Relaxed crystal structures

Ba2Cu2HfS5 (C2/m), relaxed in r2SCAN+rVV10:
{"group": "C2/m", "cell": {"a": 13.595, "b": 3.919, "c": 9.118, "beta": 116.04}, "sites": [["Ba", "4i", 0.1783, 0, 0.7027], ["Cu", "4i", 0.4487, 0, 0.7083], ["Hf", "2a", 0, 0, 0], ["S", "2d", 0, 0.5, 0.5], ["S", "4i", 0.1425, 0, 0.2978], ["S", "4i", 0.3909, 0, 0.0535]]}
